Relaxed point defects in Ca3V2O8 (C2/m)

Each is one defect in a periodic cell, named by the atoms that it adds and removes. Nearby atoms may have rearranged, and its site needn't be the most stable one. Unless it was free, the lattice is the bulk crystal's, which may come from another functional.

One O vacancy (Ca18O47V12, charge +2), loosely relaxed in r2SCAN:
77
Lattice="-9.8164 0 -0.3476 1.8676 8.2462 6.2982 -1.8676 8.2462 -6.2982" pbc="T T T"
O -5.197 8.091 -6.015
V -8.447 8.314 -5.195
O -10.134 8.498 -4.76
O -7.691 6.897 -4.553
O -7.572 9.682 -4.636
O -2.79 6.989 -4.421
Ca -9.828 5.292 -3.988
Ca -9.777 11.041 -3.977
Ca -5.116 7.921 -3.805
O -3.426 9.806 -3.26
Ca -6.899 5.298 -2.841
Ca -6.847 11.031 -2.805
Ca -1.675 7.973 -2.604
O -6.537 2.828 -2.352
O -8.861 6.814 -2.213
O -9.032 9.611 -2.222
O -8.9 12.296 -2.132
O -6.527 13.776 -2.094
O -8.992 4.125 -2.03
O -3.956 7.054 -1.991
O -6.469 8.47 -2.007
O -4.107 12.362 -2.02
O -3.934 4.092 -1.934
O -1.585 5.597 -1.87
V -3.218 10.937 -1.763
O -1.569 11.325 -1.791
V -8.097 2.72 -1.582
V -8.155 8.271 -1.604
V -8.182 13.747 -1.581
V -3.261 5.583 -1.393
O -6.44 5.459 -0.62
O -7.02 10.958 -0.559
O -1.603 8.271 -0.39
O -1.568 14.017 -0.435
Ca -9.707 5.703 -0.314
O -3.705 10.269 -0.315
Ca -9.588 10.924 -0.257
Ca -5.178 2.86 -0.226
Ca -5.036 14.013 -0.172
Ca -0.09 16.292 -0.096
Ca -4.774 8.149 -0.036
O -1.302 1.997 0.056
O -7.769 2.749 0.069
O -8.424 8.216 0.071
O -8.306 13.877 0.108
O -3.415 5.743 0.271
V -6.561 5.513 1.075
V -6.671 10.982 1.09
V -1.656 13.801 1.231
V -1.637 8.257 1.296
V -1.73 2.67 1.538
O -5.859 12.448 1.509
O -3.352 3.149 1.594
O -8.216 5.576 1.593
O -5.913 9.529 1.596
O -5.857 4.095 1.717
O -5.773 6.921 1.664
O -0.935 12.315 1.691
O -0.754 4.03 1.806
O -0.965 6.762 1.837
O -3.309 13.746 1.799
O -3.27 8.377 1.88
O -0.847 9.674 1.886
O -8.226 11.067 1.866
Ca -7.901 8.214 2.269
Ca -2.849 10.955 2.444
Ca -3.075 5.534 2.465
Ca -4.969 8.246 3.508
Ca -0.019 5.537 3.669
Ca 0.052 10.795 3.982
O -7.101 6.882 4.063
O -6.997 9.507 4.233
O -2.169 6.835 4.268
O 0.227 8.303 4.3
O -2.123 9.736 4.434
V -1.41 8.237 4.905
O -4.5 8.181 5.723

One O vacancy (Ca18O47V12, charge +1, atomic moments summing to 0.9 μB), loosely relaxed in r2SCAN:
77
Lattice="-9.8164 0 -0.3476 1.8676 8.2462 6.2982 -1.8676 8.2462 -6.2982" pbc="T T T"
O -5.332 7.999 -6.025
V -8.517 8.308 -5.206
O -10.201 8.593 -4.786
O -7.543 9.624 -4.702
O -7.903 6.842 -4.516
O -2.841 7.018 -4.451
Ca -9.783 5.284 -4.016
Ca -9.901 11.018 -4.034
Ca -5.025 8.034 -3.788
O -3.433 9.798 -3.074
Ca -6.891 5.34 -2.82
Ca -6.908 11 -2.841
Ca -1.73 8.029 -2.619
O -9.007 9.574 -2.313
O -9.006 12.318 -2.183
O -8.953 4.118 -2.035
O -3.838 4.07 -2.005
O -1.53 5.645 -1.981
O -8.743 6.764 -1.986
O -6.433 8.489 -1.984
O -3.921 12.487 -2.027
O -6.567 13.634 -2.01
O -3.938 7.041 -1.935
V -3.196 10.978 -1.661
V -8.052 2.71 -1.613
V -8.124 8.311 -1.553
O -1.526 11.209 -1.62
V -8.241 13.716 -1.566
V -3.183 5.556 -1.434
O -6.223 5.376 -0.634
O -7.044 10.995 -0.569
O -1.703 14.089 -0.48
O -1.626 8.294 -0.386
Ca -9.593 10.88 -0.27
Ca -5.124 2.921 -0.227
O -3.778 10.434 -0.17
Ca -5.019 14.059 -0.155
Ca -4.751 8.269 -0.056
O -1.361 2.037 -0.003
O -7.655 2.747 0.02
Ca 0.009 5.506 0.064
O -8.406 8.522 0.101
O -8.461 13.812 0.114
O -3.156 5.551 0.239
V -6.474 5.537 1.041
V -6.696 10.98 1.08
V -1.734 13.837 1.184
V -1.633 8.232 1.299
O -8.132 5.817 1.47
O -5.842 12.419 1.503
V -1.668 2.665 1.587
O -5.523 6.84 1.645
O -5.978 9.493 1.589
O -1.064 12.307 1.557
O -5.906 4.086 1.732
O -3.326 3.156 1.806
O -0.993 6.705 1.819
O -3.369 13.831 1.804
O -0.323 3.79 1.921
O -3.265 8.434 1.851
O -0.839 9.639 1.904
O -8.239 11.127 1.873
Ca -7.946 8.193 2.273
Ca -2.878 10.925 2.328
Ca -3.218 5.493 2.485
Ca -4.955 8.259 3.503
Ca -0.014 5.471 3.608
O -4.645 11.052 3.884
O -7.062 6.898 4.048
Ca 0.03 10.76 4.022
O -2.332 6.921 4.195
O -6.986 9.509 4.227
O 0.169 8.287 4.292
O -2.169 9.738 4.462
V -1.481 8.226 4.9
O -4.585 8.075 5.723
Ca 1.714 8.111 6.169

One Ca vacancy (Ca17O48V12, charge -2), loosely relaxed in r2SCAN:
77
Lattice="-9.8164 0 -0.3476 1.8676 8.2462 6.2982 -1.8676 8.2462 -6.2982" pbc="T T T"
O -4.722 8.255 -6.004
V -8.336 8.287 -5.402
O -10.046 8.302 -5.1
O -7.685 9.792 -4.941
O -7.73 6.948 -4.529
O -2.689 9.552 -4.549
O -2.596 6.731 -4.316
Ca -10.431 10.371 -4.062
Ca -10.184 6.187 -3.957
Ca -4.499 8.174 -3.668
Ca -6.905 5.486 -2.886
Ca -6.989 10.92 -2.925
O -8.975 9.55 -2.42
O -8.872 4.049 -2.307
O -6.546 8.242 -2.15
O -6.485 13.721 -2.178
O -4.046 4.156 -2.144
O -4.145 9.779 -2.07
O -6.476 2.598 -2.032
O -8.888 6.694 -2.014
O -8.89 12.255 -2.028
O -1.609 5.338 -1.88
O -4.116 6.915 -1.803
O -1.61 11.185 -1.776
O -3.967 12.558 -1.765
V -8.186 8.224 -1.647
V -8.108 13.693 -1.556
V -8.136 2.723 -1.526
V -3.267 5.499 -1.393
V -3.279 11.043 -1.328
O -6.5 5.242 -0.639
O -6.667 10.967 -0.632
O -1.484 2.934 -0.412
O -1.996 8.28 -0.385
O -1.389 14.046 -0.426
Ca -9.78 5.161 -0.342
Ca -9.667 10.743 -0.333
Ca -4.898 3.114 -0.168
Ca -5.059 13.953 -0.203
Ca -4.597 8.487 -0.097
Ca -0.216 16.271 -0.069
O -8.417 8.556 0.001
O -8.325 3.042 0.141
O -8.05 13.797 0.138
O -3.419 5.219 0.279
O -3.474 10.74 0.333
V -6.586 5.549 1.031
V -6.583 11.053 1.057
V -1.636 13.723 1.224
V -1.67 2.721 1.255
V -1.73 8.161 1.256
O -5.839 7.051 1.423
O -5.686 12.44 1.528
O -8.231 5.75 1.557
O -1.008 12.176 1.629
O -0.995 6.648 1.652
O -5.825 9.625 1.674
O -8.213 10.941 1.653
O -3.282 13.9 1.714
O -3.31 2.743 1.782
O -5.751 4.252 1.761
O -0.905 9.568 1.837
O -0.86 4.049 1.992
O -3.314 8.193 2
Ca -7.893 8.278 2.166
Ca -2.945 5.456 2.519
Ca -2.975 10.841 2.528
Ca -5.069 8.212 3.5
Ca 0.014 11.12 3.643
Ca 0.068 5.419 3.697
O -7.013 6.855 4.093
O 0.353 8.381 4.209
O -1.951 6.875 4.323
O -6.983 9.468 4.337
O -2.002 9.796 4.477
V -1.227 8.321 4.91
O -4.229 7.926 5.581

One Ca vacancy (Ca17O48V12, charge -3, atomic moments summing to 0.9 μB), loosely relaxed in r2SCAN:
77
Lattice="-9.8164 0 -0.3476 1.8676 8.2462 6.2982 -1.8676 8.2462 -6.2982" pbc="T T T"
O -4.747 8.244 -6.007
V -8.349 8.3 -5.408
O -10.065 8.3 -5.098
O -7.72 9.821 -4.94
O -7.745 6.95 -4.526
O -2.701 9.517 -4.549
O -2.609 6.725 -4.311
Ca -10.468 10.369 -4.068
Ca -10.168 6.197 -3.959
Ca -4.494 8.185 -3.687
Ca -6.891 5.507 -2.888
Ca -6.987 10.9 -2.929
O -8.989 9.546 -2.418
O -8.855 4.043 -2.315
O -6.474 13.722 -2.176
O -4.046 4.165 -2.144
O -6.543 8.242 -2.147
O -4.148 9.785 -2.063
O -6.463 2.591 -2.039
O -8.879 6.679 -1.991
O -8.882 12.248 -2.031
O -1.606 5.345 -1.887
O -4.12 6.926 -1.802
O -1.605 11.181 -1.749
O -3.963 12.56 -1.734
V -8.19 8.225 -1.638
V -8.099 13.688 -1.559
V -8.122 2.721 -1.531
V -3.266 5.511 -1.395
V -3.278 11.041 -1.313
O -6.494 5.236 -0.644
O -6.653 10.967 -0.633
O -1.453 2.927 -0.438
O -1.984 8.287 -0.402
O -1.374 14.042 -0.437
Ca -9.798 5.124 -0.335
Ca -9.683 10.743 -0.339
Ca -5.044 13.984 -0.187
Ca -4.874 3.112 -0.149
Ca -4.618 8.494 -0.109
O -8.424 8.566 0.015
Ca -0.227 16.277 -0.047
O -8.296 3.045 0.134
O -8.047 13.788 0.135
O -3.414 5.238 0.281
O -3.486 10.734 0.347
V -6.586 5.554 1.025
V -6.581 11.058 1.057
V -1.695 2.711 1.247
V -1.734 8.161 1.243
V -1.641 13.716 1.217
O -5.842 7.063 1.411
O -5.69 12.446 1.526
O -8.232 5.764 1.551
O -0.996 6.652 1.632
O -8.212 10.948 1.648
O -1.021 12.153 1.624
O -5.828 9.629 1.682
O -3.296 13.889 1.717
O -3.346 2.766 1.819
O -5.756 4.27 1.774
O -0.908 9.558 1.836
O -0.855 4.054 2.008
O -3.32 8.193 1.982
Ca -7.889 8.283 2.177
Ca -2.926 5.403 2.521
Ca -2.966 10.848 2.529
Ca -5.058 8.201 3.499
Ca 0.013 11.131 3.65
Ca 0.065 5.417 3.689
O -7.001 6.851 4.084
O 0.361 8.373 4.208
O -1.941 6.865 4.308
O -6.965 9.46 4.339
O -1.992 9.807 4.476
V -1.23 8.319 4.898
O -4.218 7.929 5.571

One V vacancy (Ca18O48V11, charge -5), relaxed in r2SCAN:
77
Lattice="-9.8164 0 -0.3476 1.8676 8.2462 6.2982 -1.8676 8.2462 -6.2982" pbc="T T T"
Ca -10.606 8.241 -6.376
O -5.457 8.248 -6.104
O -7.804 6.866 -4.519
O -2.621 6.923 -4.528
O -7.739 9.603 -4.512
O -2.651 9.567 -4.527
O -10.049 8.296 -4.198
Ca -9.798 5.633 -3.954
Ca -9.805 10.816 -3.956
Ca -4.767 8.25 -3.946
V -8.299 8.245 -3.412
Ca -6.792 5.675 -2.869
Ca -6.802 10.858 -2.871
O -6.547 8.192 -2.625
Ca -2.014 8.239 -2.524
O -6.568 2.803 -2.279
O -8.858 6.887 -2.311
O -8.792 9.625 -2.304
O -6.566 13.646 -2.273
O -8.954 4.226 -2.062
O -8.975 12.268 -2.06
O -4.033 4.076 -1.973
O -1.694 5.595 -2
O -1.69 10.845 -1.99
O -4.003 12.411 -1.974
O -4.123 6.924 -1.944
O -4.149 9.565 -1.943
V -8.172 2.781 -1.62
V -8.173 13.703 -1.619
V -3.308 5.517 -1.377
V -3.306 10.957 -1.378
O -6.729 5.69 -0.593
O -6.714 10.803 -0.594
O -1.595 2.717 -0.479
Ca -5.987 8.249 -0.452
O -1.585 13.78 -0.478
O -1.319 8.243 -0.369
Ca -9.298 6.296 -0.287
Ca -9.298 10.2 -0.291
Ca -5.428 1.948 -0.236
Ca -5.428 14.536 -0.233
O -8.002 2.552 0.067
O -8.01 13.934 0.068
O -3.315 5.523 0.307
O -8.192 8.25 0.294
O -3.319 10.958 0.304
V -6.554 5.465 1.094
V -6.55 11.032 1.094
V -1.601 2.725 1.204
V -1.6 13.78 1.205
V -1.627 8.247 1.309
O -5.778 4.016 1.537
O -5.75 12.467 1.535
O -5.783 6.889 1.643
O -5.803 9.599 1.649
O -8.159 11.089 1.748
O -3.215 2.646 1.828
O -0.876 4.167 1.799
O -8.158 5.447 1.756
O -3.255 8.252 1.785
O -0.904 12.325 1.802
O -3.217 13.896 1.816
O -0.874 6.821 1.912
O -0.867 9.671 1.909
Ca -7.937 8.239 2.411
Ca -2.953 5.38 2.458
Ca -2.962 11.101 2.456
Ca -4.923 8.249 3.36
Ca -0.077 5.387 3.67
Ca -0.083 11.112 3.667
O -7.052 6.891 4.122
O -7.071 9.601 4.127
O -2.172 6.819 4.216
O -2.167 9.669 4.213
O 0.216 8.237 4.34
V -1.412 8.243 4.816
O -4.667 8.241 5.477

One V vacancy (Ca18O48V11, charge -6, atomic moments summing to 0.9 μB), relaxed in r2SCAN:
77
Lattice="-9.8164 0 -0.3476 1.8676 8.2462 6.2982 -1.8676 8.2462 -6.2982" pbc="T T T"
Ca -10.592 8.241 -6.376
O -5.443 8.246 -6.101
O -7.802 6.833 -4.521
O -2.637 6.92 -4.532
O -7.723 9.633 -4.512
O -2.675 9.566 -4.531
O -10.076 8.309 -4.218
Ca -9.782 5.639 -3.958
Ca -9.786 10.804 -3.961
Ca -4.782 8.25 -3.933
V -8.298 8.245 -3.413
Ca -6.812 5.685 -2.864
Ca -6.818 10.854 -2.868
O -6.519 8.179 -2.607
Ca -1.995 8.239 -2.538
O -6.562 2.802 -2.28
O -8.873 6.857 -2.311
O -8.793 9.656 -2.302
O -6.56 13.631 -2.271
O -8.967 4.217 -2.07
O -9 12.28 -2.064
O -4.032 4.076 -1.969
O -1.691 5.573 -2.009
O -1.685 10.85 -1.998
O -3.994 12.413 -1.969
O -4.097 6.925 -1.938
O -4.134 9.567 -1.937
V -8.176 2.776 -1.623
V -8.177 13.702 -1.621
V -3.297 5.513 -1.375
V -3.294 10.958 -1.376
O -6.731 5.7 -0.594
O -6.715 10.799 -0.596
O -1.614 2.719 -0.482
Ca -6.001 8.249 -0.452
O -1.607 13.778 -0.48
O -1.333 8.245 -0.37
Ca -9.286 6.297 -0.295
Ca -9.288 10.202 -0.299
Ca -5.442 1.948 -0.23
Ca -5.44 14.534 -0.226
O -8 2.541 0.067
O -8.01 13.938 0.069
O -3.295 5.521 0.312
O -8.201 8.253 0.306
O -3.298 10.959 0.309
V -6.552 5.47 1.096
V -6.548 11.032 1.093
V -1.611 2.73 1.204
V -1.612 13.777 1.205
V -1.626 8.249 1.309
O -5.765 4.027 1.54
O -5.727 12.455 1.535
O -5.781 6.902 1.644
O -5.804 9.591 1.646
O -8.164 11.103 1.744
O -3.216 2.669 1.839
O -0.874 4.167 1.798
O -8.164 5.448 1.755
O -3.253 8.261 1.791
O -0.911 12.323 1.799
O -3.221 13.888 1.826
O -0.88 6.818 1.91
O -0.867 9.674 1.909
Ca -7.929 8.234 2.415
Ca -2.962 5.373 2.468
Ca -2.971 11.103 2.466
Ca -4.933 8.255 3.356
Ca -0.067 5.386 3.662
Ca -0.074 11.118 3.659
O -7.052 6.899 4.124
O -7.076 9.588 4.125
O -2.171 6.816 4.217
O -2.16 9.672 4.215
O 0.214 8.23 4.336
V -1.414 8.241 4.817
O -4.658 8.238 5.464

One interstitial O atom (Ca18O49V12, charge -2), loosely relaxed in r2SCAN:
79
Lattice="-9.8164 0 -0.3476 1.8676 8.2462 6.2982 -1.8676 8.2462 -6.2982" pbc="T T T"
O -5.214 8.283 -5.965
V -8.36 8.239 -5.291
O -7.448 6.893 -4.766
O -10.016 8.242 -4.733
O -2.693 9.547 -4.652
O -7.637 9.671 -4.657
O -2.952 6.953 -4.314
Ca -9.704 10.889 -4.12
O -5.011 10.992 -4.098
Ca -10.029 5.138 -4.025
Ca -4.818 8.452 -3.732
Ca -6.864 5.428 -2.926
Ca -6.913 11.002 -2.767
Ca -1.757 8.169 -2.607
O -1.671 11.071 -2.465
O -8.785 6.801 -2.322
O -9.114 9.607 -2.178
O -9.129 12.378 -2.178
O -6.522 8.568 -2.087
O -6.545 13.426 -2.097
O -4.067 4.076 -2.023
O -9.105 4.18 -1.957
O -1.708 5.666 -1.939
O -4.226 6.893 -1.883
O -3.661 9.453 -1.838
O -3.741 12.485 -1.818
V -8.233 2.742 -1.637
V -8.181 8.262 -1.643
V -8.201 13.723 -1.642
V -3.352 5.51 -1.362
V -2.97 10.985 -1.369
O -6.431 5.321 -0.686
O -7.23 11.001 -0.535
Ca -5.3 2.747 -0.423
O -1.99 2.766 -0.38
O -1.35 7.966 -0.355
O -1.381 13.991 -0.378
Ca -9.541 10.966 -0.15
Ca -4.919 8.423 -0.132
Ca -4.945 13.542 -0.137
O -7.758 2.748 -0.02
Ca -0.062 5.786 -0.01
O -8.344 8.076 0.029
O -8.351 13.943 0.034
Ca -0.077 16.201 -0.016
O -2.081 10.981 0.1
O -3.303 5.455 0.324
O -4.745 10.948 0.315
V -6.495 5.473 1.006
V -6.475 10.968 1.009
V -1.666 2.752 1.263
V -1.607 8.229 1.299
V -1.615 13.726 1.28
O -8.154 5.591 1.529
O -5.536 6.788 1.532
O -5.822 4.02 1.652
O -0.83 4.207 1.652
O -3.274 8.572 1.676
O -6.144 9.337 1.663
O -6.127 12.589 1.667
O -3.278 13.371 1.665
O -0.601 9.495 1.888
O -8.148 10.97 1.909
O -0.593 12.473 1.883
O -1.055 6.776 2.021
Ca -3.188 10.974 2.089
Ca -8.157 8.495 2.285
Ca -2.95 5.311 2.577
Ca -5 8.285 3.374
Ca 0.15 5.365 3.658
Ca -0.247 10.938 3.725
O -4.838 10.992 3.797
O -6.943 6.929 3.96
O -7.219 9.544 4.344
O -2.24 9.643 4.278
O -2.361 6.826 4.422
O 0.154 8.173 4.4
V -1.501 8.219 4.945
O -4.592 8.38 5.614

One interstitial O atom (Ca18O49V12, charge -1, atomic moments summing to 0.9 μB), loosely relaxed in r2SCAN:
79
Lattice="-9.8164 0 -0.3476 1.8676 8.2462 6.2982 -1.8676 8.2462 -6.2982" pbc="T T T"
O -5.239 8.084 -5.995
V -8.348 8.202 -5.223
O -9.997 8.068 -4.674
O -7.692 9.721 -4.748
O -2.637 9.537 -4.611
O -7.359 6.987 -4.535
O -2.968 6.918 -4.346
O -5.046 10.897 -4.169
Ca -10.047 5.345 -4.063
Ca -9.715 10.949 -4.117
Ca -4.88 8.388 -3.757
Ca -6.847 5.35 -2.914
Ca -6.896 10.992 -2.789
Ca -1.826 8.175 -2.624
O -1.666 11.251 -2.45
O -9.12 9.579 -2.25
O -8.732 6.74 -2.18
O -9.053 12.31 -2.182
O -6.555 13.627 -2.153
O -4.007 4.081 -2.063
O -6.521 8.617 -2.058
O -9.164 4.09 -2.043
O -1.702 5.714 -1.957
O -4.223 6.912 -1.914
O -3.668 9.503 -1.856
V -8.212 2.714 -1.658
O -3.963 12.419 -1.686
V -8.225 13.726 -1.674
V -8.176 8.276 -1.628
V -3.347 5.53 -1.397
V -2.977 11.029 -1.396
O -6.341 5.23 -0.691
O -7.171 11.102 -0.549
O -1.896 2.743 -0.37
Ca -5.283 2.908 -0.391
O -1.39 8.033 -0.376
O -1.419 13.975 -0.418
Ca -9.594 10.897 -0.207
Ca -4.939 13.959 -0.169
Ca -4.883 8.384 -0.137
O -7.788 2.733 -0.027
Ca -0.145 5.693 -0.045
O -8.355 8.292 0.049
O -8.401 13.978 -0.007
Ca -0.075 16.161 -0.017
O -2.184 11.004 0.116
O -3.301 5.461 0.291
O -4.764 10.636 0.634
V -6.517 5.469 0.987
V -6.591 11.068 1.04
V -1.625 13.684 1.245
V -1.656 2.716 1.286
V -1.594 8.216 1.296
O -8.19 5.52 1.444
O -5.668 6.859 1.494
O -6.161 12.682 1.53
O -5.801 4.07 1.691
O -0.921 4.215 1.716
O -3.26 8.395 1.75
O -6.065 9.421 1.705
O -3.28 13.335 1.658
O -0.556 12.461 1.842
O -0.729 9.573 1.914
O -8.148 10.893 1.895
O -0.908 6.79 1.95
Ca -3.058 10.903 2.225
Ca -8.097 8.419 2.295
Ca -2.943 5.338 2.543
Ca -4.99 8.174 3.423
Ca 0.14 5.416 3.628
Ca -0.168 10.954 3.739
O -4.804 11.08 3.823
O -7.092 6.859 3.896
O -2.197 6.838 4.265
O -7.061 9.442 4.311
O 0.186 8.353 4.405
O -2.291 9.672 4.374
V -1.47 8.255 4.921
O -4.536 8 5.684

One interstitial O atom (Ca18O49V12, charge -3, atomic moments summing to 0.9 μB), loosely relaxed in r2SCAN:
79
Lattice="-9.8164 0 -0.3476 1.8676 8.2462 6.2982 -1.8676 8.2462 -6.2982" pbc="T T T"
O -5.173 8.234 -5.956
V -8.395 8.25 -5.296
O -7.497 6.887 -4.791
O -10.042 8.242 -4.729
O -2.663 9.542 -4.658
O -7.666 9.682 -4.664
O -2.954 6.965 -4.284
O -4.999 10.995 -4.151
Ca -9.77 10.877 -4.082
Ca -9.96 5.133 -4.015
Ca -4.769 8.434 -3.715
Ca -6.822 5.452 -2.921
Ca -6.888 10.989 -2.806
Ca -1.708 8.324 -2.576
O -1.713 10.985 -2.37
O -8.747 6.777 -2.281
O -9.158 9.561 -2.185
O -9.2 12.411 -2.191
O -6.551 13.419 -2.151
O -6.525 8.561 -2.143
O -4.022 4.071 -1.975
O -1.703 5.705 -1.953
O -9.126 4.175 -1.944
O -4.319 6.838 -1.864
O -3.658 9.392 -1.856
O -3.662 12.571 -1.847
V -8.195 13.709 -1.651
V -8.255 2.742 -1.61
V -8.166 8.261 -1.638
V -3.334 5.526 -1.352
V -3.106 10.979 -1.248
O -6.44 5.251 -0.679
O -7.311 11.003 -0.62
Ca -5.345 2.783 -0.405
O -1.881 2.766 -0.409
O -1.351 14.024 -0.359
O -1.312 7.956 -0.34
Ca -4.958 8.443 -0.16
Ca -9.586 10.958 -0.169
Ca -4.964 13.528 -0.16
O -7.841 2.752 0.023
Ca -0.119 5.759 -0.014
O -8.233 8.109 0.041
O -4.682 10.967 0.009
O -8.268 13.922 0.027
Ca -0.12 16.207 -0.028
O -2.103 10.983 0.17
O -3.229 5.48 0.339
V -6.548 10.966 0.941
V -6.53 5.468 1.005
V -1.628 2.747 1.245
V -1.593 8.216 1.314
V -1.601 13.739 1.298
O -8.183 5.609 1.513
O -5.578 6.8 1.495
O -5.863 4.024 1.675
O -0.77 4.178 1.661
O -3.264 8.563 1.673
O -6.001 9.41 1.719
O -6.009 12.533 1.703
O -3.267 13.387 1.674
O -0.562 9.454 1.893
O -8.193 10.972 1.889
O -0.552 12.513 1.879
O -1.061 6.758 2.037
Ca -3.468 10.972 1.983
Ca -8.089 8.537 2.305
Ca -2.879 5.309 2.599
Ca -4.931 8.222 3.371
Ca 0.234 5.239 3.706
Ca -0.284 10.952 3.679
O -4.822 11.01 3.899
O -6.916 6.931 3.974
O -2.22 9.669 4.34
O -2.483 6.904 4.412
O 0.141 8.148 4.382
O -7.239 9.545 4.358
V -1.505 8.218 4.95
O -4.64 8.417 5.615

One interstitial Ca atom (Ca19O48V12, charge +2), loosely relaxed in r2SCAN:
79
Lattice="-9.8164 0 -0.3476 1.8676 8.2462 6.2982 -1.8676 8.2462 -6.2982" pbc="T T T"
O -4.925 7.958 -5.907
V -8.381 8.234 -5.328
O -7.466 9.612 -4.919
O -7.594 6.764 -4.802
O -9.942 8.439 -4.627
O -2.225 6.883 -4.343
O -2.827 9.531 -4.291
O -4.687 5.477 -4.114
Ca -9.921 10.901 -4.1
Ca -9.987 5.513 -4.009
Ca -4.807 8.269 -3.671
Ca -6.896 11.004 -2.93
Ca -6.932 5.492 -2.84
Ca -1.77 8.322 -2.507
O -8.851 9.721 -2.31
O -9.459 12.362 -2.275
O -8.999 4.154 -2.223
O -8.966 6.826 -2.24
O -6.531 2.905 -2.135
O -6.526 8.116 -2.14
O -3.796 4.008 -1.953
O -3.818 6.988 -1.963
O -1.73 10.783 -1.968
O -4.069 12.476 -1.801
V -8.6 13.745 -1.792
V -8.187 2.738 -1.678
O -1.531 5.528 -1.744
V -8.182 8.254 -1.683
O -4.211 9.625 -1.68
V -3.191 5.504 -1.343
V -3.293 11.001 -1.274
O -6.738 11.289 -0.693
O -6.342 5.504 -0.642
Ca -6.155 13.721 -0.461
O -1.469 2.635 -0.295
O -1.454 8.378 -0.296
Ca -4.915 7.976 -0.153
O -1.48 13.734 -0.215
Ca -4.895 3.013 -0.147
O -8.331 13.746 -0.096
Ca -0.004 0.244 0.018
O -8.38 2.589 -0.008
Ca -0.016 5.521 0.019
O -8.372 8.361 -0.012
Ca -0.024 10.756 0.014
Ca -3.657 13.764 0.155
O -3.446 5.506 0.335
O -3.07 11.284 0.395
V -6.634 5.495 1.029
V -6.533 10.989 0.978
V -1.635 2.748 1.378
O -8.297 5.49 1.412
V -1.637 8.257 1.378
O -5.598 9.623 1.377
O -5.775 12.465 1.522
V -1.21 13.741 1.482
O -6.017 4.003 1.644
O -6.019 6.983 1.652
O -8.097 10.753 1.656
O -3.289 8.089 1.844
O -3.29 2.881 1.852
O -0.847 4.174 1.93
O -0.822 6.848 1.936
O -0.983 9.727 2.011
O -0.335 12.37 1.964
Ca -8.063 8.32 2.199
Ca -2.883 5.508 2.54
Ca -2.935 11.006 2.634
Ca -5.021 8.243 3.362
Ca 0.172 5.484 3.7
O -5.122 5.497 3.805
Ca 0.115 10.922 3.788
O -7.604 6.874 4.026
O -6.972 9.519 3.976
O 0.153 8.495 4.336
O -2.163 6.777 4.479
O -2.35 9.617 4.617
V -1.409 8.255 5.019
O -4.865 7.947 5.599

One interstitial Ca atom (Ca19O48V12, charge +3, atomic moments summing to 0.9 μB), loosely relaxed in r2SCAN:
79
Lattice="-9.8164 0 -0.3476 1.8676 8.2462 6.2982 -1.8676 8.2462 -6.2982" pbc="T T T"
O -4.909 7.945 -5.92
V -8.356 8.213 -5.326
O -7.445 9.595 -4.941
O -7.544 6.757 -4.817
O -9.897 8.408 -4.576
O -2.187 6.895 -4.368
O -2.814 9.536 -4.268
O -4.642 5.49 -4.107
Ca -9.934 10.927 -4.106
Ca -9.957 5.508 -3.987
Ca -4.81 8.279 -3.679
Ca -6.883 10.987 -2.927
Ca -6.921 5.482 -2.812
Ca -1.766 8.313 -2.497
O -8.868 9.715 -2.336
O -9.007 4.148 -2.197
O -8.943 6.816 -2.226
O -9.488 12.357 -2.248
O -6.532 2.924 -2.124
O -6.527 8.142 -2.144
O -3.775 3.997 -1.97
O -3.815 7.001 -1.974
O -1.768 10.824 -2.006
O -4.127 12.484 -1.791
V -8.624 13.743 -1.773
V -8.188 2.729 -1.675
O -1.531 5.551 -1.741
V -8.183 8.263 -1.688
O -4.226 9.639 -1.662
V -3.194 5.509 -1.36
V -3.318 11.026 -1.278
O -6.766 11.298 -0.682
O -6.327 5.509 -0.618
Ca -6.144 13.686 -0.49
O -1.45 2.574 -0.293
O -1.427 8.443 -0.294
Ca -4.894 3.027 -0.156
O -1.478 13.738 -0.226
Ca -4.92 7.963 -0.15
O -8.328 13.746 -0.078
Ca -0.032 0.305 -0.005
O -8.388 2.522 -0.01
Ca -0.011 5.523 0.021
O -8.374 8.408 -0.018
Ca -0.01 10.701 0.028
Ca -3.661 13.795 0.187
O -3.471 5.5 0.313
O -3.054 11.322 0.388
V -6.527 10.99 0.99
V -6.628 5.49 1.053
V -1.632 2.738 1.377
O -8.293 5.464 1.421
V -1.633 8.266 1.375
O -5.564 9.64 1.369
O -5.779 12.467 1.533
V -1.182 13.748 1.469
O -6.016 3.989 1.659
O -6.037 6.993 1.671
O -8.082 10.745 1.684
O -3.288 2.858 1.842
O -3.288 8.071 1.824
O -0.866 4.183 1.912
O -0.813 6.854 1.916
O -0.302 12.371 1.942
O -0.994 9.731 2.032
Ca -8.075 8.303 2.197
Ca -2.893 5.514 2.513
Ca -2.946 11 2.632
Ca -5.007 8.25 3.359
Ca 0.149 5.486 3.685
O -5.162 5.491 3.803
Ca 0.123 10.932 3.79
O -7.631 6.876 4.05
O -6.965 9.519 3.951
O 0.129 8.49 4.306
O -2.18 6.771 4.473
O -2.392 9.595 4.624
V -1.425 8.248 5.006
O -4.9 7.913 5.606
